Relaxed structures from a DFT study of N on O's site in amorphous In-Ga-Zn oxide (In:Ga:Zn = 2:1:1)

They can include metastable forms and reference structures, such as a clean host or a free molecule. Learned potentials proposed many of the starting structures, and made any amorphous part.

A periodic cell (Ga18In36NO98Zn18, charge -1), relaxed in HSE06:
171
Lattice="12.9428 0 0 0 12.9428 0 0 0 12.9428" pbc="T T T"
O 1.841 2.647 0.121
O 9.173 3.993 0.136
O 8.713 11.642 0.056
O 6.974 8.899 0.172
O 2.445 12.516 0.437
O 10.051 0.988 0.645
In 12.35 9.287 0.562
O 9.927 8.66 0.724
Zn 5.47 10.094 0.717
In 3.627 1.341 0.803
O 12.243 2.931 0.866
In 1.384 6.23 0.881
Zn 7.033 7.141 0.879
In 5.022 4.906 1.042
Zn 8.474 9.939 0.951
O 3.654 9.528 1.249
O 11.208 11.244 1.271
O 6.065 11.764 1.409
Zn 2.592 11.176 1.806
Ga 0.936 2.984 1.876
Ga 8.771 4.571 1.893
In 7.113 2.062 1.986
O 10.718 5.211 2.015
O 12.363 7.785 2.03
Zn 9.368 12.376 1.951
O 5.502 6.856 2.058
O 0.82 10.274 2.096
In 10.826 2.105 2.176
O 6.779 4.192 2.194
O 8.299 6.385 2.223
N 0.99 4.787 2.304
In 10.278 7.261 2.277
O 5.105 1.705 2.353
O 2.4 2.016 2.644
Ga 12.375 11.506 2.647
O 9.001 2.929 2.771
O 3.945 4.678 2.771
O 2.359 7.11 2.82
O 8.417 10.652 2.843
O 7.786 0.33 2.943
In 4.164 8.199 2.967
O 0.309 0.064 3.133
Ga 6.742 11.609 3.096
Zn 12.206 4.702 3.301
In 0.946 8.586 3.294
O 10.528 0.369 3.407
O 3.08 12.121 3.428
O 12.361 2.71 3.481
Ga 2.324 5.268 3.456
O 5.442 9.835 3.456
Ga 1.985 0.589 3.732
In 6.43 5.798 3.663
In 4.338 2.972 3.799
O 11.611 10.553 3.992
O 10.052 7.867 4.287
In 9.599 10.086 4.526
O 2.793 9.236 4.629
In 8.861 0.939 4.651
O 5.047 7.155 4.686
In 12.134 0.994 4.784
O 12.666 5.742 4.813
In 4.129 10.966 4.83
O 6.033 12.081 4.774
Zn 6.143 8.736 4.966
O 5.473 4.413 5.066
O 2.647 4.51 5.085
O 0.195 8.626 5.144
O 7.881 5.593 5.234
O 1.32 1.391 5.334
O 7.294 2.251 5.283
Zn 11.622 7.347 5.26
Zn 5.849 0.938 5.548
O 4.11 1.803 5.457
O 7.903 9.205 5.476
O 8.791 11.948 5.641
Zn 8.684 7.355 5.686
Ga 12.457 10.372 5.728
O 10.427 1.661 5.82
Ga 7.079 3.993 5.911
O 12.635 12.219 6.027
In 4.088 5.817 6.169
Ga 2.045 8.652 6.279
In 2.48 2.842 6.43
O 5.372 9.918 6.381
O 10.8 9.875 6.389
O 3.112 11.948 6.362
Ga 0.509 5.715 6.463
O 2.083 6.781 6.473
Zn 1.405 12.752 6.599
In 7.143 11.004 6.659
O 12.001 6.787 7.122
O 0.806 9.83 7.145
Zn 10.135 11.509 7.08
O 5.921 12.891 7.399
O 0.861 4.197 7.503
O 5.307 6.949 7.49
Ga 9.981 1.654 7.584
O 3.653 4.224 7.617
O 8.768 7.598 7.639
O 6.861 4.343 7.731
Ga 4.052 12.773 7.689
Ga 4.982 8.777 7.838
O 3.177 8.965 7.811
O 2.661 1.187 7.905
Zn 12.532 8.443 7.95
O 8.185 1.776 8.051
O 10.434 0.006 8.233
O 8.615 10.763 8.246
O 10.432 3.268 8.258
In 7.184 6.435 8.329
Zn 5.191 3.654 8.643
Zn 10.585 6.493 8.736
Ga 6.823 0.852 8.831
Zn 2.231 4.841 8.831
Ga 9.097 9.059 8.795
Zn 8.544 3.63 8.864
O 6.379 9.222 8.879
O 12.913 1.65 8.991
O 10.892 8.615 9.05
In 2.061 10.293 8.997
O 3.828 11.574 9.012
In 12.202 3.699 9.189
O 8.934 5.526 9.321
O 5.427 1.876 9.401
O 0.361 11.48 9.401
Ga 1.753 1.489 9.489
O 12.175 5.717 9.593
O 0.776 8.586 9.629
In 11.863 0.028 9.735
Zn 9.052 12.141 9.811
O 1.585 3.195 10.27
O 6.61 6.726 10.282
O 7.295 12.775 10.273
O 2.425 5.91 10.36
In 12.187 9.881 10.366
O 4.686 4.242 10.483
O 8.665 8.81 10.646
O 10.65 11.238 10.582
O 7.76 3.329 10.728
O 2.301 0.387 10.799
O 10.049 0.737 10.819
In 0.496 6.847 10.818
In 6.5 8.992 10.923
In 4.114 12.091 10.965
In 4.692 6.239 11.07
O 11.359 3.322 11.196
O 2.543 10.667 11.183
In 8.029 5.369 11.298
O 4.507 8.24 11.29
In 5.854 2.506 11.413
In 2.837 4.04 11.731
O 11.712 8.291 11.701
O 5.644 10.827 11.732
O 12.684 0.329 11.787
Ga 9.891 8.09 11.843
Ga 1.294 12.104 11.907
In 9.221 2.203 11.959
In 0.079 2.346 11.967
O 4.949 0.622 12.123
O 9.705 6.306 12.088
O 0.053 10.722 12.178
O 0.138 5.43 12.348
In 2.936 8.996 12.29
In 10.756 12.291 12.43
In 6.867 12.489 12.456
O 6.381 5.701 12.604
O 1.258 7.971 12.704
In 11.149 4.821 12.757
O 7.312 1.64 12.869
O 4.494 3.152 12.901
O 3.346 5.738 12.899
